Relaxed surfaces of MnAl2 (P4/mmm)

Miller indices refer to the conventional cell with roughly a = 2.8 Å, c = 5.8 Å. A slab's termination, or an adsorbate's site, needn't be the most stable one. Unless it was free, the lattice is the bulk crystal's, which may come from another functional.

A (001) slab (4 Al and 2 Mn atoms), relaxed in r2SCAN:
6
Lattice="2.7225 0 0 0 2.7225 0 0 0 23.9592" pbc="T T F"
Al 1.361 1.361 7.178
Mn 0 0 8.876
Al 1.361 1.361 10.645
Al 1.361 1.361 13.313
Mn 0 0 15.083
Al 1.361 1.361 16.783
